Relaxed surfaces of GaSi7Ni4 (P-43m)

Miller indices refer to the conventional cell with roughly a = 5.4 Å. A slab's termination, or an adsorbate's site, needn't be the most stable one. Unless it was free, the lattice is the bulk crystal's, which may come from another functional.

A (111) slab (4 Ga, 16 Ni and 28 Si atoms), relaxed in PBEsol with the first 24 atoms held:
48
Lattice="7.6344 0 0 3.8172 6.6116 0 0 0 24.8886" pbc="T T F"
Si 1.909 1.102 10.107
Si 5.726 1.102 10.107
Si 3.817 4.408 10.107
Si 7.634 4.408 10.107
Ni 3.817 2.204 10.935
Ni 7.634 2.25 10.87
Ni 5.766 5.487 10.87
Ni 9.503 5.487 10.87
Ga 0 0 11.665
Si 3.817 0 11.665
Si 1.909 3.306 11.665
Si 5.726 3.306 11.665
Si 3.817 2.204 13.223
Si 7.634 2.204 13.223
Si 5.726 5.51 13.223
Si 9.543 5.51 13.223
Ni 3.817 0.046 13.986
Ni 1.949 3.283 13.986
Ni 5.686 3.283 13.986
Ni 0 0 14.052
Si 1.909 1.102 14.782
Si 5.726 1.102 14.782
Si 3.817 4.408 14.782
Ga 7.634 4.408 14.782
Si 0 0 7.083
Si 5.73 3.308 7.12
Si 9.539 3.308 7.12
Si 7.634 6.607 7.12
Ni 1.869 1.079 7.769
Ni 5.765 1.079 7.769
Ni 7.634 4.408 7.784
Ni 3.817 4.453 7.769
Ga 3.817 2.204 8.542
Si 7.634 2.206 8.521
Si 5.728 5.509 8.521
Si 9.541 5.509 8.521
Si 0 0 16.366
Si 3.817 0 16.369
Si 1.908 3.306 16.369
Si 5.726 3.306 16.369
Ni 1.876 1.083 17.078
Ni 5.758 1.083 17.078
Ni 3.817 4.445 17.078
Ni 7.634 4.408 17.181
Si 7.634 2.204 17.782
Si 5.726 5.51 17.782
Si 9.543 5.51 17.782
Ga 3.817 2.204 17.925

A (110) slab (3 Ga, 12 Ni and 21 Si atoms), relaxed in PBEsol with the first 12 atoms held:
36
Lattice="5.3984 0 0 0 7.6344 0 0 0 23.5632" pbc="T T F"
Si 0 1.909 10.847
Si 2.699 1.909 10.847
Ni 1.378 3.817 10.807
Si 0 5.726 10.847
Si 2.699 5.726 10.847
Ni 1.378 0 10.887
Si 0 0 12.756
Si 2.699 0 12.756
Ni 4.02 1.868 12.756
Ga 0 3.817 12.756
Si 2.699 3.817 12.756
Ni 4.02 5.766 12.756
Ni 1.418 0 6.999
Si 2.799 1.919 6.992
Si 5.333 1.917 6.999
Si 2.799 5.716 6.992
Si 5.333 5.718 6.999
Ni 1.35 3.817 7.052
Ga 0.004 0 8.876
Si 2.709 0 8.876
Si 0.002 3.817 8.886
Si 2.689 3.817 8.873
Ni 4.023 1.954 9.016
Ni 4.023 5.68 9.016
Ni 1.361 0 14.58
Ni 1.402 3.817 14.625
Si 0.013 1.913 14.715
Si 2.693 1.899 14.705
Si 0.013 5.722 14.715
Si 2.693 5.736 14.705
Ni 4.023 1.963 16.526
Ni 4.023 5.672 16.526
Si 2.692 0 16.589
Si 0.092 3.817 16.594
Si 2.593 3.817 16.627
Ga 0.134 0 16.764

A (221) slab (6 Ga, 24 Ni and 42 Si atoms), relaxed in PBEsol with the first 28 atoms held:
72
Lattice="7.6344 0 0 3.8172 11.4517 0 0 0 24.7767" pbc="T T F"
Si 3.817 1.272 10.589
Si 7.634 1.272 10.589
Si 5.726 6.998 10.589
Si 9.543 6.998 10.589
Ni 1.868 2.518 11.029
Ni 5.766 2.518 11.029
Ga 3.817 3.817 11.489
Si 7.634 3.817 11.489
Si 5.726 9.543 11.489
Si 9.543 9.543 11.489
Ni 3.817 10.856 11.91
Ni 7.634 10.829 11.986
Si 1.909 0.636 12.388
Si 5.726 0.636 12.388
Si 3.817 6.362 12.388
Si 7.634 6.362 12.388
Ni 5.766 7.608 12.829
Ni 9.503 7.608 12.829
Si 1.909 3.181 13.288
Si 5.726 3.181 13.288
Ga 3.817 8.907 13.288
Si 7.634 8.907 13.288
Ni 7.634 4.494 13.71
Ni 3.817 4.467 13.785
Si 0 0 14.188
Si 3.817 0 14.188
Si 1.909 5.726 14.188
Si 5.726 5.726 14.188
Si 3.816 2.626 7.133
Si 7.634 2.678 7.199
Ni 1.94 3.856 7.532
Ni 5.693 3.856 7.532
Ga 7.634 5.314 7.773
Si 3.817 5.192 7.91
Si 5.715 10.85 8.012
Si 9.553 10.85 8.011
Ni 3.817 0.692 8.351
Ni 7.634 0.667 8.364
Si 3.816 7.562 8.714
Si 1.907 1.927 8.764
Si 5.727 1.927 8.764
Si 7.633 7.608 8.794
Ni 5.667 8.848 9.224
Ni 9.602 8.847 9.224
Si 1.908 4.489 9.69
Si 5.726 4.489 9.69
Ga 7.635 10.141 9.664
Si 3.817 10.168 9.657
Ni 7.634 5.725 10.243
Ni 3.817 5.762 10.2
Ni 1.95 1.263 14.544
Ni 5.684 1.263 14.544
Si 3.818 2.513 15.085
Ga 7.635 2.521 15.09
Si 5.723 8.296 15.135
Si 9.544 8.296 15.135
Ni 7.634 9.615 15.52
Ni 3.817 9.618 15.617
Si 3.817 5.036 16.039
Si 7.634 5.06 16.03
Si 5.733 10.884 16.031
Si 9.538 10.884 16.03
Ni 5.686 6.302 16.391
Ni 9.583 6.301 16.391
Si 3.817 7.614 16.777
Si 1.912 1.797 16.871
Si 5.721 1.797 16.871
Ga 7.634 7.638 16.901
Ni 3.817 3.079 17.255
Ni 7.634 3.116 17.336
Si 1.912 4.343 17.628
Si 5.723 4.343 17.628

A (211) slab (5 Ga, 20 Ni and 35 Si atoms), relaxed in PBEsol with the first 24 atoms held:
60
Lattice="7.6344 0 0 0 9.3502 0 0 0 23.8974" pbc="T T F"
Si 1.909 0 10.296
Si 5.726 0 10.296
Ni 1.949 2.321 10.273
Ni 5.686 2.321 10.273
Si 1.909 4.675 10.296
Si 5.726 4.675 10.296
Ga 0 3.117 11.398
Si 3.817 3.117 11.398
Ni 3.817 5.438 11.444
Ni 0 5.503 11.398
Si 0 7.792 11.398
Si 3.817 7.792 11.398
Si 1.909 1.558 12.5
Si 5.726 1.558 12.5
Si 1.909 6.233 12.5
Si 5.726 6.233 12.5
Ni 1.868 8.555 12.477
Ni 5.766 8.555 12.477
Si 0 0 13.602
Ga 3.817 0 13.602
Ni 0 2.321 13.648
Ni 3.817 2.387 13.602
Si 0 4.675 13.602
Si 3.817 4.675 13.602
Ga 0 0.072 6.812
Ni 3.817 2.311 7.108
Ni 0 2.411 7.106
Si 3.817 4.62 7.134
Si 0 4.66 7.116
Si 3.817 9.345 7.071
Si 1.914 3.134 8.044
Si 5.721 3.134 8.044
Si 1.944 7.852 8.005
Si 5.691 7.852 8.005
Ni 1.876 5.485 8.117
Ni 5.759 5.485 8.117
Si 0 1.558 9.19
Si 3.817 1.554 9.185
Si 0 6.275 9.178
Ga 3.817 6.285 9.186
Ni 0 8.586 9.216
Ni 3.817 8.645 9.3
Ni 1.929 5.429 14.629
Ni 5.705 5.429 14.629
Si 1.905 3.13 14.693
Si 5.73 3.13 14.693
Si 1.89 7.741 14.719
Si 5.744 7.741 14.719
Ni 0 8.564 15.746
Si 3.817 1.506 15.835
Ni 3.817 8.446 15.83
Si 0 1.548 15.882
Si 3.817 6.128 15.932
Ga 0 6.132 16.123
Si 1.913 0.017 16.746
Si 5.722 0.017 16.746
Ni 1.937 2.322 16.771
Ni 5.697 2.322 16.771
Si 1.998 4.604 16.838
Si 5.637 4.604 16.838
